Relaxed structures from a DFT study of an O vacancy near the interface of amorphous Al2O3 on bixbyite In2O3(001)

They can include metastable forms and reference structures, such as a clean host or a free molecule. Learned potentials proposed many of the starting structures, and made any amorphous part.

A reaction's end (Al44HIn48O137, charge +1), relaxed in r2SCAN:
230
Lattice="10.1571 0 0 0 10.1571 0 0 0 26.5713" pbc="T T T"
O 8.796 6.322 0.025
O 9.435 3.262 0.089
O 6.378 3.952 0.182
O 1.937 4.604 0.263
O 3.762 9.498 0.493
In 2.467 7.427 0.953
In 0.4 0.042 1.109
In 2.545 2.738 1.207
In 0.029 4.916 1.172
In 7.702 7.807 1.212
H 3.149 9.739 1.236
In 5.347 0.648 1.349
In 7.791 2.702 1.256
In 5.339 5.427 1.313
O 6.301 9.112 2.136
O 9.212 1.341 2.233
O 4.113 3.988 2.197
O 1.085 6.395 2.227
O 3.952 6.748 2.332
O 1.849 9.111 2.388
O 3.648 1.302 2.524
O 6.779 6.387 2.535
O 9.146 8.778 2.473
O 8.669 4.178 2.558
O 6.474 1.768 2.734
O 1.295 3.656 2.689
In 7.845 0.13 3.409
In 2.618 5.213 3.374
In 0.465 7.815 3.686
In 5.495 7.782 3.682
In 4.859 2.714 3.8
In 9.931 2.713 3.779
In 2.659 0.152 4.04
In 7.755 5.266 4.124
O 9.084 6.851 4.822
O 3.997 8.727 4.786
O 1.34 1.721 4.85
O 6.404 3.704 4.862
O 3.627 4.147 4.935
O 1.712 6.38 4.904
O 6.769 9.198 4.872
O 8.721 1.286 4.964
O 1.238 9.137 5.229
O 4.075 1.344 5.288
O 9.172 4.066 5.319
O 6.287 6.464 5.258
In 2.661 7.787 6.249
In 7.738 7.798 6.248
In 5.215 9.982 6.242
In 0.141 0.514 6.276
In 2.666 2.71 6.272
In 7.747 2.717 6.288
In 5.204 4.917 6.282
In 0.143 5.614 6.258
O 6.31 1.378 7.214
O 1.252 4.063 7.227
O 4.083 6.453 7.222
O 9.172 9.131 7.205
O 1.704 1.29 7.609
O 6.778 4.148 7.592
O 8.715 6.377 7.575
O 6.396 8.769 7.647
O 3.627 9.222 7.561
O 9.098 1.744 7.693
O 4.009 3.674 7.695
O 1.325 6.834 7.673
In 7.74 0.181 8.437
In 2.668 5.256 8.463
In 0.488 2.717 8.798
In 5.555 2.72 8.814
In 4.854 7.806 8.778
In 9.938 7.801 8.792
In 2.669 0.175 9.134
In 7.763 5.263 9.123
O 4.005 1.74 9.947
O 9.107 3.684 9.89
O 6.41 6.841 9.853
O 1.322 8.771 9.906
O 6.78 1.294 9.969
O 1.708 4.136 10.005
O 3.627 6.393 9.982
O 8.713 9.228 9.962
O 6.365 4.076 10.33
O 4.085 9.162 10.335
O 1.245 1.375 10.379
O 9.188 6.451 10.353
In 5.19 0.54 11.347
In 7.783 2.722 11.3
In 0.136 4.892 11.32
In 5.247 5.619 11.298
In 2.677 7.83 11.316
In 7.72 7.807 11.299
In 0.114 10.009 11.328
In 2.676 2.687 11.366
O 4.139 4.039 12.173
O 1.233 6.439 12.346
O 6.277 9.142 12.256
O 9.174 1.381 12.393
O 6.804 6.375 12.62
O 6.425 1.822 12.655
O 8.759 4.126 12.656
O 4.029 6.886 12.695
O 9.089 8.778 12.665
O 1.681 9.198 12.675
O 1.36 3.659 12.769
O 3.632 1.308 12.857
In 2.738 5.276 13.377
In 7.67 0.14 13.45
In 0.398 7.745 13.803
In 4.93 2.745 13.867
In 9.997 2.734 13.928
In 5.519 7.755 13.94
In 7.884 5.324 14.156
In 2.583 0.062 14.286
O 3.844 4.269 14.81
O 8.928 6.989 14.896
O 6.976 8.975 14.913
O 4.166 9.034 15.026
O 1.086 1.414 15.074
O 6.735 3.586 15.087
O 8.701 1.131 15.213
O 5.826 1.249 15.217
O 2.142 6.287 15.235
O 6.128 6.173 15.27
O 9.353 4.171 15.356
O 1.124 8.899 15.448
Al 7.277 2.019 15.783
Al 8 8.078 15.964
Al 4.807 0.135 16.095
Al 10.152 0.174 16.085
Al 6.043 4.755 16.249
O 3.376 1.171 16.265
Al 3.076 4.944 16.271
O 1.628 3.877 16.427
Al 1.712 7.341 16.631
Al 1.943 2.091 16.704
Al 0.09 4.796 16.718
O 9.154 9.059 16.931
O 4.655 4.105 17.112
O 0.163 6.527 17.206
O 7.466 4.887 17.403
O 7.067 7.606 17.384
O 0.663 1.075 17.511
O 7.336 2.075 17.555
O 2.894 6.144 17.617
O 5.595 9.907 17.607
O 1.514 8.532 18.004
O 9.793 3.961 18.321
Al 9.916 8.105 18.339
Al 8.032 3.493 18.402
Al 7.604 6.321 18.414
O 2.498 2.767 18.463
Al 4.208 3.207 18.538
Al 5.893 8.313 18.597
Al 6.573 0.821 18.694
O 4.195 7.977 18.998
Al 0.806 0.668 19.228
Al 1.131 3.572 19.329
Al 2.651 8.712 19.328
O 5.082 1.85 19.39
Al 3.391 6.212 19.365
O 8.937 6.929 19.44
O 6.28 6.617 19.489
O 4.34 4.569 19.647
O 6.87 9.431 19.603
O 9.793 9.499 19.598
O 2.516 0.263 19.749
O 6.985 3.918 19.743
O 7.807 1.474 20.03
O 0.348 2.151 20.103
O 1.942 4.861 20.242
O 2.129 7.321 20.256
Al 5.964 5.294 20.618
Al 8.301 9.777 20.648
Al 3.951 1.015 20.753
Al 6.471 2.546 20.865
O 4.278 6.233 21.24
Al 8.568 6.742 21.222
Al 9.19 2.22 21.381
Al 3.659 4.247 21.397
O 3.096 2.467 21.524
Al 1.694 6.207 21.592
O 5.565 1.185 21.686
O 5.436 3.922 21.798
O 7.351 5.611 21.805
O 7.921 8.323 21.788
O 3.758 9.477 21.771
O 10.085 6.138 21.944
O 9.2 0.521 21.97
O 7.722 2.857 22.114
Al 4.023 7.706 22.206
O 0.084 3.383 22.32
O 2.429 4.678 22.681
Al 1.744 2.869 22.77
O 2.408 7.396 22.847
O 1.497 1.019 23.027
Al 6.915 4.13 23.058
Al 2.917 10.147 23.164
Al 10.081 4.973 23.298
Al 7.008 8.194 23.345
Al 10.109 0.187 23.43
Al 5.83 1.13 23.407
O 5.28 7.611 23.486
O 4.205 0.856 24.038
O 0.123 8.703 23.992
O 6.903 9.925 23.986
O 6.21 2.652 24.181
O 8.672 4.387 24.28
O 6.252 5.241 24.254
O 8.052 7.223 24.383
O 1.244 3.353 24.521
O 0.832 5.986 24.5
Al 1.767 7.722 24.539
O 9.254 1.241 24.666
O 2.597 9.357 24.683
Al 4.868 6.248 24.863
Al 9.694 2.961 25.001
O 4.043 4.491 25.122
Al 2.258 4.911 25.116
Al 7.877 0.313 25.411
Al 7.538 5.761 25.358
O 3.171 6.762 25.412
Al 9.491 7.769 25.391
Al 5.245 3.248 25.535
Al 3.489 0.41 25.625
O 0.929 7.974 26.247
O 6.021 6.659 26.269
O 8.591 9.107 26.263
O 4.167 1.937 26.371
O 6.908 1.148 26.566

A reaction's end (Al44HIn48O137, charge +1), relaxed in r2SCAN:
230
Lattice="10.1571 0 0 0 10.1571 0 0 0 26.5713" pbc="T T T"
O 6.844 1.107 0.02
O 8.797 6.295 0.029
O 9.406 3.256 0.11
O 6.344 3.917 0.201
O 1.906 4.518 0.215
O 3.953 9.348 0.378
In 2.561 7.771 1.033
In 0.367 0.068 1.191
In 2.621 2.801 1.221
In 0.063 4.941 1.193
In 7.741 2.692 1.284
In 5.323 5.458 1.295
In 7.716 7.782 1.258
In 5.219 0.526 1.401
O 4.122 4.039 2.209
O 1.15 6.456 2.192
O 6.327 9.087 2.196
O 9.161 1.372 2.286
O 3.97 6.799 2.351
O 3.575 1.362 2.549
O 6.772 6.366 2.541
O 9.127 8.791 2.495
O 1.746 9.169 2.507
O 8.67 4.19 2.559
O 6.396 1.727 2.721
O 1.299 3.675 2.684
In 7.805 0.142 3.437
In 2.617 5.272 3.357
In 0.453 7.818 3.706
In 5.486 7.776 3.71
In 4.841 2.728 3.805
In 9.922 2.737 3.79
In 2.634 0.181 4.073
In 7.746 5.265 4.131
O 9.069 6.857 4.831
O 3.982 8.746 4.798
O 1.314 1.746 4.872
O 6.396 3.703 4.865
O 3.612 4.172 4.93
O 1.697 6.391 4.916
O 6.753 9.205 4.911
O 8.7 1.295 4.989
O 4.061 1.362 5.304
O 9.16 4.076 5.334
O 6.282 6.466 5.271
O 1.223 9.148 5.281
In 0.123 0.527 6.294
In 2.651 2.733 6.275
In 7.734 2.723 6.3
In 5.189 4.924 6.284
In 0.133 5.625 6.268
In 2.647 7.803 6.262
In 7.726 7.806 6.265
In 5.199 9.994 6.257
O 6.295 1.388 7.229
O 1.24 4.077 7.239
O 4.073 6.465 7.228
O 9.155 9.14 7.225
O 1.697 1.308 7.621
O 6.765 4.159 7.598
O 8.706 6.385 7.586
O 3.619 9.232 7.577
O 9.085 1.754 7.714
O 3.998 3.687 7.701
O 1.315 6.842 7.688
O 6.385 8.777 7.668
In 7.728 0.187 8.448
In 2.658 5.267 8.469
In 0.481 2.727 8.806
In 5.544 2.73 8.819
In 4.845 7.813 8.786
In 9.929 7.811 8.8
In 2.661 0.186 9.14
In 7.755 5.269 9.128
O 9.101 3.695 9.899
O 6.403 6.846 9.862
O 1.315 8.781 9.914
O 6.771 1.303 9.979
O 3.998 1.748 9.953
O 1.703 4.145 10.014
O 3.621 6.4 9.99
O 8.705 9.238 9.976
O 6.359 4.082 10.337
O 4.077 9.17 10.345
O 1.238 1.385 10.39
O 9.182 6.459 10.361
In 5.186 0.546 11.35
In 7.779 2.729 11.303
In 0.131 4.901 11.323
In 5.242 5.626 11.301
In 2.672 7.838 11.319
In 7.715 7.813 11.303
In 0.108 10.016 11.332
In 2.671 2.695 11.37
O 4.137 4.043 12.176
O 6.271 9.147 12.261
O 9.17 1.388 12.398
O 1.23 6.445 12.35
O 6.801 6.381 12.626
O 6.423 1.827 12.66
O 8.758 4.131 12.662
O 4.025 6.893 12.7
O 9.084 8.785 12.673
O 1.675 9.204 12.679
O 1.359 3.667 12.777
O 3.63 1.313 12.862
In 7.666 0.145 13.449
In 2.738 5.281 13.376
In 0.394 7.751 13.802
In 4.93 2.75 13.865
In 9.996 2.739 13.928
In 5.518 7.758 13.94
In 7.885 5.33 14.158
In 2.584 0.065 14.284
O 3.855 4.279 14.81
O 8.928 6.994 14.902
O 6.972 8.983 14.916
O 4.162 9.034 15.03
O 1.087 1.418 15.075
O 6.74 3.587 15.085
O 8.702 1.131 15.215
O 5.825 1.255 15.221
O 2.142 6.287 15.235
O 6.127 6.176 15.271
O 9.357 4.175 15.361
O 1.123 8.902 15.448
Al 7.279 2.021 15.782
Al 8 8.087 15.961
Al 4.808 0.136 16.092
Al 10.152 0.177 16.082
Al 6.039 4.753 16.24
O 3.377 1.171 16.267
Al 3.082 4.947 16.268
O 1.637 3.879 16.43
Al 1.72 7.348 16.625
Al 1.944 2.091 16.7
Al 0.102 4.802 16.714
O 9.154 9.063 16.936
O 4.658 4.098 17.11
O 0.176 6.531 17.205
O 7.463 4.887 17.398
O 7.061 7.609 17.374
O 0.661 1.079 17.509
O 7.347 2.074 17.556
O 2.909 6.148 17.611
O 5.598 9.909 17.603
O 1.52 8.542 17.997
O 9.8 3.963 18.32
Al 9.926 8.106 18.332
Al 8.04 3.499 18.39
Al 7.602 6.325 18.397
O 2.502 2.758 18.463
Al 4.212 3.198 18.532
Al 5.896 8.316 18.588
Al 6.58 0.819 18.686
O 4.205 7.976 18.994
Al 0.818 0.664 19.221
Al 1.137 3.565 19.325
Al 2.659 8.708 19.321
O 5.095 1.846 19.388
Al 3.412 6.211 19.356
O 8.937 6.934 19.416
O 6.288 6.613 19.486
O 4.353 4.559 19.641
O 6.876 9.429 19.595
O 9.804 9.5 19.61
O 2.525 0.259 19.741
O 7.002 3.906 19.743
O 7.822 1.461 20.038
O 0.355 2.143 20.105
O 1.956 4.843 20.243
O 2.133 7.306 20.228
Al 5.974 5.285 20.61
Al 8.3 9.778 20.639
Al 3.96 1.001 20.749
Al 6.476 2.537 20.858
O 4.284 6.225 21.229
Al 8.568 6.741 21.188
Al 9.193 2.221 21.371
Al 3.664 4.237 21.389
O 3.111 2.453 21.526
Al 1.708 6.202 21.573
O 5.58 1.172 21.677
O 5.445 3.911 21.793
O 7.367 5.601 21.792
O 7.94 8.32 21.772
O 3.768 9.468 21.752
O 10.091 6.143 21.895
O 9.181 0.529 22
O 7.724 2.839 22.122
Al 4.033 7.698 22.2
O 0.087 3.382 22.315
O 2.444 4.663 22.679
Al 1.753 2.862 22.765
O 2.402 7.396 22.811
O 1.51 0.986 22.985
Al 6.903 4.109 23.058
Al 10.052 4.996 23.243
Al 2.948 10.135 23.163
Al 0.017 0.083 23.346
Al 7.033 8.16 23.329
Al 5.862 1.114 23.393
O 5.305 7.607 23.459
O 4.268 0.776 24.039
O 0.12 8.652 23.988
O 6.957 9.915 23.963
O 6.223 2.626 24.196
O 6.268 5.238 24.23
O 8.683 4.375 24.264
O 8.079 7.19 24.364
O 1.279 3.292 24.516
O 0.821 5.939 24.465
Al 1.797 7.67 24.537
O 2.57 9.337 24.655
O 9.397 1.153 24.818
Al 4.872 6.205 24.842
Al 9.741 3.085 25.034
O 4.069 4.429 25.129
Al 2.296 4.909 25.099
O 3.183 6.683 25.306
Al 7.523 5.769 25.363
Al 9.521 7.71 25.41
Al 7.768 0.2 25.483
Al 3.607 0.25 25.63
H 10.022 0.899 25.593
Al 5.227 3.163 25.571
O 6.028 6.635 26.245
O 0.975 7.885 26.228
O 8.556 9.026 26.258
O 4.091 1.882 26.365

A reaction's end (Al44HIn48O137, charge +1), relaxed in r2SCAN:
230
Lattice="10.1571 0 0 0 10.1571 0 0 0 26.5713" pbc="T T T"
O 6.852 1.1 0.004
O 8.812 6.33 0.014
O 9.37 3.288 0.098
O 6.316 3.916 0.201
O 1.9 4.498 0.238
O 3.984 9.381 0.35
H 1.397 1.149 0.487
In 2.637 7.762 1.01
In 0.189 9.893 1.119
In 2.583 2.733 1.205
In 7.737 2.658 1.248
In 0.045 4.915 1.191
In 7.621 7.75 1.174
In 5.322 5.42 1.309
In 5.25 0.535 1.377
O 9.206 1.245 2.165
O 4.098 4.002 2.202
O 1.171 6.428 2.156
O 6.314 9.066 2.183
O 3.985 6.777 2.352
O 1.715 9.152 2.449
O 3.601 1.328 2.539
O 6.775 6.331 2.541
O 9.081 8.666 2.478
O 8.662 4.119 2.56
O 6.428 1.708 2.718
O 1.285 3.63 2.669
In 2.613 5.224 3.334
In 7.808 0.091 3.399
In 9.918 2.668 3.742
In 5.497 7.744 3.711
In 0.462 7.757 3.688
In 4.84 2.697 3.792
In 2.628 0.149 4.033
In 7.751 5.227 4.122
O 1.315 1.706 4.849
O 9.076 6.815 4.825
O 3.977 8.719 4.773
O 8.707 1.26 4.926
O 6.392 3.674 4.853
O 3.61 4.14 4.92
O 1.701 6.351 4.895
O 6.759 9.175 4.896
O 1.22 9.109 5.24
O 4.056 1.329 5.288
O 9.17 4.03 5.31
O 6.289 6.434 5.268
In 2.647 7.773 6.243
In 5.197 9.968 6.24
In 0.128 0.493 6.267
In 2.651 2.701 6.259
In 7.737 2.694 6.274
In 5.188 4.893 6.275
In 0.132 5.585 6.256
In 7.73 7.775 6.256
O 6.301 1.362 7.207
O 1.244 4.046 7.226
O 4.073 6.439 7.214
O 9.159 9.114 7.204
O 1.694 1.277 7.602
O 6.77 4.13 7.583
O 8.71 6.357 7.575
O 3.616 9.206 7.559
O 9.088 1.726 7.677
O 3.998 3.659 7.688
O 1.315 6.816 7.667
O 6.385 8.754 7.651
In 7.728 0.165 8.434
In 2.661 5.244 8.459
In 0.478 2.701 8.791
In 5.548 2.708 8.807
In 4.843 7.793 8.775
In 9.933 7.787 8.789
In 2.663 0.167 9.128
In 7.752 5.249 9.118
O 3.998 1.733 9.942
O 9.1 3.671 9.883
O 6.403 6.831 9.852
O 1.316 8.763 9.902
O 6.774 1.286 9.965
O 1.699 4.126 9.999
O 3.62 6.384 9.979
O 8.708 9.219 9.959
O 6.356 4.067 10.325
O 9.18 6.441 10.349
O 4.08 9.156 10.332
O 1.239 1.367 10.374
In 5.184 0.536 11.345
In 7.777 2.716 11.296
In 0.13 4.885 11.313
In 5.242 5.614 11.296
In 2.673 7.826 11.312
In 7.715 7.801 11.296
In 0.108 10.002 11.324
In 2.67 2.682 11.361
O 4.133 4.035 12.169
O 1.227 6.436 12.339
O 6.273 9.139 12.255
O 9.169 1.377 12.388
O 6.798 6.373 12.619
O 6.419 1.821 12.653
O 8.752 4.124 12.652
O 4.026 6.886 12.693
O 9.085 8.774 12.663
O 1.678 9.196 12.671
O 1.354 3.657 12.762
O 3.63 1.308 12.853
In 7.667 0.14 13.449
In 2.731 5.275 13.37
In 0.397 7.743 13.8
In 4.926 2.748 13.866
In 9.991 2.736 13.925
In 5.515 7.759 13.939
In 7.883 5.329 14.153
In 2.582 0.064 14.282
O 3.839 4.276 14.805
O 8.926 6.993 14.896
O 6.974 8.979 14.914
O 4.165 9.041 15.029
O 1.086 1.42 15.064
O 6.73 3.598 15.088
O 8.698 1.141 15.209
O 5.826 1.258 15.218
O 2.134 6.299 15.226
O 6.131 6.188 15.274
O 9.349 4.178 15.354
O 1.123 8.906 15.442
Al 7.276 2.031 15.782
Al 7.999 8.082 15.965
Al 4.806 0.145 16.097
Al 10.151 0.182 16.078
O 3.375 1.182 16.261
Al 6.047 4.771 16.252
Al 3.073 4.96 16.264
O 1.625 3.891 16.418
Al 1.709 7.357 16.624
Al 1.943 2.105 16.696
Al 0.087 4.808 16.714
O 9.156 9.068 16.928
O 4.652 4.129 17.108
O 0.162 6.54 17.206
O 7.465 4.904 17.409
O 7.076 7.619 17.396
O 0.662 1.089 17.497
O 7.335 2.092 17.554
O 2.89 6.164 17.607
O 5.596 9.922 17.611
O 1.514 8.548 17.999
O 9.791 3.976 18.318
Al 9.918 8.111 18.339
Al 8.032 3.507 18.405
Al 7.608 6.334 18.43
O 2.497 2.791 18.458
Al 4.203 3.237 18.536
Al 5.897 8.329 18.605
Al 6.574 0.841 18.695
O 4.194 7.992 18.999
Al 0.804 0.678 19.211
Al 1.126 3.586 19.33
Al 2.653 8.736 19.32
O 5.082 1.881 19.383
Al 3.373 6.231 19.359
O 6.282 6.644 19.499
O 8.948 6.93 19.456
O 4.34 4.601 19.645
O 6.874 9.456 19.61
O 9.794 9.51 19.593
O 2.519 0.289 19.727
O 6.99 3.945 19.75
O 7.812 1.506 20.028
O 0.345 2.153 20.083
O 1.941 4.894 20.223
O 2.12 7.352 20.255
Al 5.96 5.324 20.624
Al 3.943 1.045 20.739
Al 8.312 9.782 20.652
Al 6.458 2.574 20.861
Al 8.588 6.742 21.246
O 4.268 6.261 21.253
Al 9.166 2.238 21.352
Al 3.653 4.291 21.396
O 3.083 2.504 21.516
Al 1.684 6.241 21.588
O 5.557 1.207 21.669
O 5.426 3.949 21.798
O 7.348 5.625 21.809
O 7.934 8.332 21.788
O 3.721 9.519 21.767
O 9.209 0.542 21.97
O 10.097 6.155 21.999
O 7.695 2.846 22.136
O 0.054 3.429 22.231
Al 4.007 7.747 22.212
Al 1.697 2.924 22.719
O 2.392 4.723 22.666
O 2.401 7.412 22.855
O 1.488 1.105 23.067
Al 6.912 4.161 23.061
Al 2.926 0.086 23.164
Al 7.011 8.221 23.339
Al 10.106 0.233 23.445
Al 5.878 1.171 23.384
Al 0.004 4.963 23.357
O 5.274 7.656 23.489
O 4.275 0.845 24.022
O 0.135 8.751 24.015
O 6.938 9.952 23.966
O 6.198 2.69 24.195
O 6.242 5.289 24.244
O 8.646 4.436 24.265
O 1.086 3.552 24.432
O 8.054 7.273 24.397
Al 1.783 7.802 24.538
O 0.772 6.135 24.6
O 9.242 1.268 24.696
O 2.584 9.419 24.655
Al 4.866 6.285 24.867
Al 9.608 3.008 25.011
O 4.026 4.531 25.126
Al 2.255 5.025 25.177
Al 7.556 5.786 25.32
Al 7.861 0.315 25.424
O 3.15 6.794 25.422
Al 9.542 7.734 25.384
Al 5.188 3.235 25.544
Al 3.654 0.302 25.612
O 4.091 1.936 26.342
O 6.045 6.668 26.283
O 0.937 8.156 26.346
O 8.63 9.124 26.289

A reaction's end (Al44HIn48O137, charge +1), relaxed in r2SCAN:
230
Lattice="10.1571 0 0 0 10.1571 0 0 0 26.5713" pbc="T T T"
O 6.531 4.07 0.13
O 1.866 4.3 0.095
O 3.953 9.523 0.339
In 2.669 7.811 0.911
In 0.103 4.949 1.038
In 0.317 0.089 1.204
In 7.839 2.747 1.198
In 5.368 5.498 1.248
In 7.699 7.806 1.186
In 5.33 0.591 1.34
In 2.738 2.854 1.296
O 1.231 6.477 2.044
O 4.218 4.091 2.225
O 6.363 9.132 2.178
O 9.212 1.422 2.289
O 4.021 6.851 2.31
O 9.155 8.823 2.446
O 1.78 9.195 2.41
O 3.656 1.386 2.536
O 8.756 4.241 2.48
O 6.814 6.403 2.518
O 6.47 1.797 2.68
O 1.371 3.738 2.684
In 2.677 5.331 3.324
In 7.838 0.188 3.417
In 0.5 7.821 3.61
In 5.53 7.81 3.683
In 4.915 2.754 3.807
In 9.981 2.797 3.763
In 2.675 0.199 4.022
In 7.799 5.298 4.075
O 1.361 1.771 4.836
O 6.455 3.746 4.848
O 9.117 6.893 4.785
O 4.016 8.775 4.768
O 3.66 4.208 4.912
O 1.727 6.434 4.854
O 6.79 9.243 4.889
O 8.744 1.337 4.965
O 6.327 6.498 5.243
O 1.251 9.173 5.208
O 4.099 1.387 5.28
O 9.2 4.116 5.294
In 2.688 2.764 6.245
In 0.167 5.665 6.231
In 2.672 7.84 6.225
In 7.766 7.835 6.233
In 5.231 10.021 6.238
In 0.162 0.55 6.255
In 7.778 2.758 6.281
In 5.23 4.962 6.264
O 6.33 1.418 7.205
O 1.268 4.109 7.212
O 4.097 6.497 7.203
O 9.193 9.169 7.199
O 1.726 1.337 7.593
O 6.797 4.185 7.584
O 8.736 6.41 7.561
O 1.344 6.876 7.648
O 6.415 8.8 7.645
O 3.643 9.26 7.553
O 9.119 1.781 7.69
O 4.029 3.717 7.682
In 7.759 0.214 8.426
In 2.684 5.294 8.447
In 0.507 2.756 8.785
In 5.569 2.753 8.801
In 4.868 7.84 8.767
In 9.952 7.832 8.78
In 2.678 0.211 9.121
In 7.78 5.294 9.114
O 6.42 6.866 9.849
O 4.016 1.776 9.943
O 9.124 3.716 9.892
O 1.333 8.8 9.898
O 6.794 1.325 9.956
O 1.722 4.172 10.001
O 3.641 6.423 9.975
O 8.722 9.253 9.957
O 6.376 4.105 10.326
O 9.204 6.479 10.347
O 4.088 9.192 10.327
O 1.253 1.405 10.371
In 5.2 0.566 11.33
In 7.799 2.749 11.291
In 0.149 4.92 11.324
In 5.256 5.646 11.293
In 7.728 7.826 11.295
In 2.684 7.856 11.309
In 0.118 10.034 11.316
In 2.68 2.718 11.362
O 4.141 4.071 12.187
O 6.279 9.163 12.241
O 9.187 1.405 12.393
O 1.248 6.461 12.354
O 6.431 1.845 12.631
O 6.811 6.392 12.625
O 8.777 4.148 12.668
O 4.029 6.91 12.696
O 9.093 8.798 12.662
O 1.676 9.222 12.667
O 1.38 3.684 12.79
O 3.623 1.342 12.859
In 7.671 0.159 13.435
In 2.751 5.304 13.407
In 4.938 2.78 13.838
In 0.395 7.763 13.801
In 10.005 2.752 13.938
In 5.515 7.771 13.934
In 7.889 5.328 14.174
In 2.552 0.095 14.277
O 3.935 4.354 14.848
O 8.941 6.986 14.905
O 6.973 8.98 14.886
O 4.148 9.081 15.005
O 1.07 1.43 15.113
O 6.734 3.593 15.062
O 8.687 1.125 15.206
O 5.811 1.284 15.176
O 6.142 6.188 15.285
O 2.121 6.284 15.26
O 9.36 4.155 15.396
O 1.111 8.915 15.448
Al 7.271 2.026 15.774
Al 7.977 8.069 15.938
Al 4.772 0.201 16.054
Al 10.128 0.172 16.102
Al 5.979 4.729 16.216
O 3.354 1.217 16.317
Al 3.096 4.962 16.308
O 1.65 3.896 16.462
Al 1.71 7.342 16.651
Al 1.9 2.101 16.764
Al 0.09 4.773 16.771
O 9.117 9.044 16.921
O 4.638 4.069 17.171
O 0.181 6.5 17.26
O 7.447 4.858 17.367
O 7.031 7.615 17.361
O 0.606 1.073 17.55
O 7.339 2.075 17.542
O 5.634 9.97 17.509
O 3.046 6.229 17.605
O 1.431 8.536 17.994
Al 9.831 8.073 18.323
Al 8.012 3.489 18.405
O 9.79 3.95 18.394
Al 7.427 6.278 18.383
Al 5.851 8.426 18.445
O 2.407 2.763 18.535
Al 4.136 3.162 18.584
Al 6.544 0.845 18.683
O 4.193 8.181 18.971
O 5.902 6.418 19.223
Al 0.736 0.641 19.273
Al 3.84 6.354 19.285
Al 2.571 8.684 19.294
O 5.017 1.778 19.377
O 8.745 6.901 19.429
Al 1.082 3.522 19.482
O 6.814 9.396 19.552
O 9.728 9.449 19.62
O 6.9 3.876 19.704
O 4.173 4.501 19.723
O 2.438 0.206 19.767
O 7.724 1.419 20.023
O 2.185 7.188 20.121
O 0.266 2.104 20.205
Al 5.87 5.203 20.6
Al 8.204 9.788 20.628
O 1.802 4.622 20.698
Al 3.931 0.894 20.751
Al 6.468 2.508 20.885
O 4.373 6.267 21.199
Al 8.474 6.747 21.233
Al 1.528 6.246 21.417
O 3.077 2.289 21.483
Al 3.59 4.068 21.494
Al 9.237 2.184 21.579
O 5.56 1.112 21.691
O 7.224 5.644 21.702
O 5.412 3.848 21.781
O 7.835 8.332 21.769
O 3.681 9.364 21.803
O 9.982 6.076 21.949
O 9.076 0.464 22.012
O 7.746 2.923 22.086
Al 4.023 7.632 22.208
O 0.181 3.225 22.601
O 1.434 0.745 22.766
O 2.379 7.169 22.785
Al 1.847 2.566 22.857
O 2.813 4.141 23.123
Al 6.891 4.195 23.067
Al 2.853 10.009 23.219
Al 9.915 4.827 23.31
Al 6.935 8.267 23.338
Al 10.097 10.108 23.338
Al 5.783 1.125 23.42
O 5.232 7.698 23.5
O 0.161 8.437 23.85
O 4.187 0.679 24.033
O 6.905 9.978 23.993
O 6.121 2.676 24.148
O 8.404 4.649 24.115
O 6.087 5.307 24.211
O 0.99 5.513 24.422
O 7.964 7.328 24.382
Al 1.701 7.185 24.476
O 9.439 0.949 24.713
O 1.724 2.574 24.721
Al 2.398 4.339 24.947
Al 4.853 6.38 24.927
O 2.242 9.748 24.9
Al 7.502 5.773 25.267
Al 7.889 0.313 25.414
O 3.258 7.056 25.374
Al 9.421 7.807 25.371
H 1.613 9.138 25.423
O 4.113 4.644 25.49
Al 5.339 3.357 25.564
Al 3.571 0.526 25.686
Al 0.305 2.089 25.656
O 0.973 7.902 26.058
O 6.08 6.756 26.272
O 8.591 9.108 26.284
O 4.235 2.048 26.374
O 9.49 3.21 26.521
O 8.842 6.341 26.502
O 6.949 1.178 26.565
